Relaxed structures from a DFT study of a free-standing (011) film of 4 cation layers cut from polar orthorhombic (Pca21) HfO2; polar axis c, 1×2 cell, with 1 × (O²⁻ added on the positive face and O²⁻ taken off on the negative face) per 74 Å² cell, faces named by its polarization as cut

They can include metastable forms, forms that only their symmetry keeps from distorting, and reference structures, such as a clean host or a free molecule. Many lattices were held, and may come from another functional. Learned potentials proposed many of the starting structures, and made any amorphous part.

A film (16 Hf and 32 O atoms), relaxed in r2SCAN+rVV10:
48
Lattice="5.2247 0 0 0 14.2169 0 0 0 20.8" pbc="T T F"
O 0.16 5.395 6.984
O 4.075 8.801 7.468
O 4.042 1.767 7.573
O 1.361 8.888 7.559
Hf 0.107 7.213 7.731
O 1.304 2.107 7.934
O 0.899 12.533 7.903
Hf 0.222 0.351 8.029
O 3.589 11.473 8.045
Hf 5.061 3.63 8.052
Hf 0.098 10.502 8.152
O 3.1 4.096 8.45
O 3.89 6.843 9.136
Hf 2.797 8.815 9.1
O 3.978 14.067 9.277
Hf 2.845 1.859 9.407
O 1.332 7.183 9.432
Hf 2.489 12.47 9.373
O 1.401 0.222 9.64
O 0.441 4.814 9.608
O 1.659 10.49 9.679
O 4.549 9.702 9.846
O 4.689 2.573 9.934
Hf 2.411 5.24 9.864
O 2.126 3.302 10.791
Hf 5.059 7.02 10.921
O 3.819 12.081 10.918
O 3.237 8.068 11.2
O 1.311 12.48 11.244
Hf 5.042 14.04 11.307
O 3.26 0.901 11.385
O 3.856 5.357 11.44
Hf 0.135 3.589 11.588
Hf 0.097 10.68 11.634
O 1.202 5.652 11.797
O 0.675 8.544 11.946
O 0.582 1.527 12.093
Hf 2.759 12.338 12.807
Hf 2.38 1.715 12.944
Hf 2.499 8.748 12.885
O 3.89 10.268 12.947
O 3.845 3.343 13.05
O 4.657 13.021 12.965
Hf 2.648 5.064 13.105
O 1.51 10.653 13.119
O 1.337 3.601 13.427
O 2.27 14.095 13.692
O 2.784 6.966 13.816

A film (16 Hf and 32 O atoms), relaxed in r2SCAN+rVV10:
48
Lattice="5.2247 0 0 0 14.2169 0 0 0 20.2" pbc="T T F"
O 3.826 11.233 6.981
O 4.626 1.57 7.236
O 1.574 5.143 7.19
O 4.292 5.2 7.241
O 1.494 8.483 7.243
O 1.801 2.13 7.337
O 4.239 8.366 7.329
O 2.603 13.915 7.414
Hf 0.327 3.478 7.549
Hf 0.263 10.192 7.591
Hf 0.644 0 7.738
Hf 0.349 6.825 7.699
O 0.927 12.181 7.662
Hf 2.915 12.076 8.449
Hf 3.106 1.348 8.623
Hf 2.891 5.165 8.748
Hf 2.908 8.602 8.81
O 3.949 3.328 8.924
O 1.86 10.31 8.955
O 1.78 6.836 9.209
O 4.436 10.116 9.245
O 4.296 13.823 9.151
O 1.172 3.805 9.379
O 4.383 6.666 9.363
O 1.375 0.508 9.56
O 3.272 11.944 10.628
Hf 4.949 3.451 10.745
O 3.582 1.701 10.772
O 3.342 4.917 10.94
O 3.395 8.537 10.955
O 0.628 12.253 10.985
O 0.699 8.684 11.099
Hf 5.119 14.169 11.102
Hf 4.807 10.487 11.25
Hf 4.908 6.937 11.424
O 0.685 1.967 11.688
O 0.57 4.988 11.725
Hf 2.248 12.179 12.264
Hf 2.482 1.439 12.438
Hf 2.167 8.777 12.486
O 3.702 13.955 12.542
Hf 2.359 5.227 12.629
O 1.275 13.989 12.691
O 1.069 10.514 12.768
O 3.518 10.479 12.803
O 3.628 6.804 12.934
O 1.181 7.028 12.935
O 2.748 3.31 13.219

A film (16 Hf and 32 O atoms), relaxed in r2SCAN+rVV10:
48
Lattice="5.2247 0 0 0 14.2169 0 0 0 20.5" pbc="T T F"
O 3.811 11.126 6.982
O 1.687 1.965 7.314
O 2.594 13.959 7.293
O 4.526 1.703 7.535
O 1.518 8.533 7.526
O 0.92 12.18 7.487
Hf 0.633 0.053 7.567
O 1.643 5.114 7.649
O 4.302 8.423 7.646
O 4.385 5.088 7.674
Hf 0.257 10.223 7.808
Hf 0.476 3.427 8.027
Hf 0.45 6.816 8.032
Hf 2.871 12.135 8.271
Hf 2.981 1.468 8.799
O 4.208 13.68 9.017
Hf 2.93 8.688 9.055
O 1.88 10.475 9.137
Hf 3.037 5.085 9.168
O 1.314 0.227 9.445
O 1.929 6.88 9.44
O 1.88 3.276 9.508
O 4.426 10.437 9.495
O 4.396 3.273 9.599
O 4.442 6.783 9.612
Hf 5.035 13.937 10.804
O 3.413 1.158 11.017
O 3.42 8.686 11.167
O 3.461 5.091 11.299
O 0.719 8.695 11.323
O 0.733 5.179 11.386
O 0.918 12.312 11.384
O 3.696 12.378 11.394
Hf 4.999 3.334 11.605
Hf 4.808 6.944 11.647
Hf 4.873 10.507 11.556
O 0.616 1.379 11.736
Hf 2.377 1.586 12.679
Hf 2.171 8.684 12.726
Hf 2.16 5.226 12.776
Hf 2.325 12.103 12.773
O 3.709 3.095 13.056
O 1.267 3.401 13.095
O 3.458 6.961 13.144
O 1.06 10.45 13.124
O 3.525 10.395 13.075
O 1.023 6.942 13.17
O 2.404 13.977 13.518

A film (16 Hf and 32 O atoms), relaxed in r2SCAN+rVV10:
48
Lattice="5.2247 0 0 0 14.2169 0 0 0 20.3" pbc="T T F"
O 4.214 8.466 7.023
O 4.201 5.105 7.109
O 1.484 5.174 7.103
O 1.481 8.498 7.1
O 2.652 13.935 7.115
O 4.593 1.625 7.168
O 3.738 11.108 7.301
Hf 0.196 6.848 7.387
O 0.922 12.144 7.429
Hf 0.704 0.001 7.511
O 1.688 2.112 7.54
Hf 0.259 10.181 7.591
Hf 0.198 3.51 7.653
Hf 2.75 12.254 8.505
Hf 3.16 1.301 8.568
Hf 2.874 8.649 8.61
Hf 2.76 5.089 8.672
O 3.961 6.797 8.859
O 4.4 13.799 8.944
O 3.836 3.355 8.986
O 1.821 10.315 9.048
O 1.293 6.933 9.178
O 4.645 9.581 9.324
O 1.667 14.109 9.314
O 1.044 4.081 9.434
O 3.522 11.883 10.509
O 3.689 1.539 10.641
Hf 4.981 6.918 10.642
O 0.916 1.69 10.842
O 3.464 5.272 10.802
O 3.256 8.22 10.846
O 0.833 12.173 10.844
Hf 5.163 14.052 10.918
Hf 5.093 3.428 11.131
Hf 5.057 10.429 11.177
O 0.592 8.428 11.633
O 0.627 5.447 11.698
Hf 2.424 12.217 12.131
Hf 2.43 1.516 12.178
O 3.774 13.87 12.397
Hf 2.441 5.002 12.491
Hf 2.402 8.731 12.512
O 1.336 14.019 12.512
O 3.718 3.324 12.632
O 1.284 3.254 12.667
O 3.72 10.368 12.653
O 1.299 10.547 12.687
O 2.672 6.854 13.277

A film (16 Hf and 32 O atoms), relaxed in r2SCAN+rVV10:
48
Lattice="5.2247 0 0 0 14.2169 0 0 0 20.9" pbc="T T F"
O 0.149 5.401 6.986
O 4.07 8.796 7.432
O 1.342 8.932 7.54
O 4.074 1.837 7.611
Hf 0.097 7.219 7.704
O 1.305 2.051 8.018
O 0.814 12.496 8.038
Hf 5.062 3.626 8.071
Hf 0.159 0.325 8.202
Hf 0.074 10.472 8.201
O 3.465 11.248 8.25
O 3.084 4.143 8.459
O 3.597 14.024 8.943
O 3.87 6.86 9.109
Hf 2.781 8.849 9.065
Hf 2.859 1.809 9.403
O 1.327 7.213 9.397
Hf 2.411 12.446 9.496
O 0.474 4.838 9.622
O 1.592 10.416 9.793
O 1.171 0.205 9.887
O 4.641 2.669 9.936
Hf 2.424 5.301 9.854
O 4.574 9.549 9.885
O 2.122 3.232 10.879
Hf 5.041 7.061 10.887
O 3.826 12.143 11.06
O 3.186 8.041 11.226
O 3.435 0.88 11.34
O 1.205 12.334 11.326
O 3.856 5.405 11.431
Hf 0.116 3.698 11.577
Hf 0.085 10.549 11.622
O 1.221 5.719 11.774
Hf 0.037 14.032 11.881
O 0.638 8.495 12.023
O 0.495 1.745 12.181
Hf 2.404 1.891 12.708
Hf 2.71 12.232 12.825
Hf 2.477 8.72 12.923
O 3.849 10.252 12.951
O 3.831 3.439 13.056
Hf 2.638 5.15 13.123
O 1.443 10.583 13.186
O 1.797 14.081 13.168
O 1.331 3.726 13.442
O 4.371 13.16 13.397
O 2.77 7.003 13.914
